Relaxed surfaces of YCuTe2 (P2/m)

Miller indices refer to the conventional cell with roughly a = 6.9 Å, b = 4.3 Å, c = 7.5 Å, beta = 91.0°. A slab's termination, or an adsorbate's site, needn't be the most stable one. Unless it was free, the lattice is the bulk crystal's, which may come from another functional.

A (100) slab (4 Cu, 8 Te and 4 Y atoms), relaxed in r2SCAN+rVV10:
16
Lattice="4.3053 0 0 0 7.4465 0 0 0 26.9922" pbc="T T F"
Te 2.153 1.119 8.156
Te 0 4.954 8.194
Cu 0 2.442 8.348
Y 2.153 3.772 10.073
Y 0 7.323 10.057
Te 0 2.4 11.814
Te 2.153 6.214 11.935
Cu 0 4.874 12.559
Cu 0 2.672 14.433
Te 2.153 1.332 15.057
Te 0 5.146 15.179
Y 0 0.223 16.935
Y 2.153 3.774 16.919
Cu 0 5.104 18.644
Te 0 2.592 18.798
Te 2.153 6.427 18.836
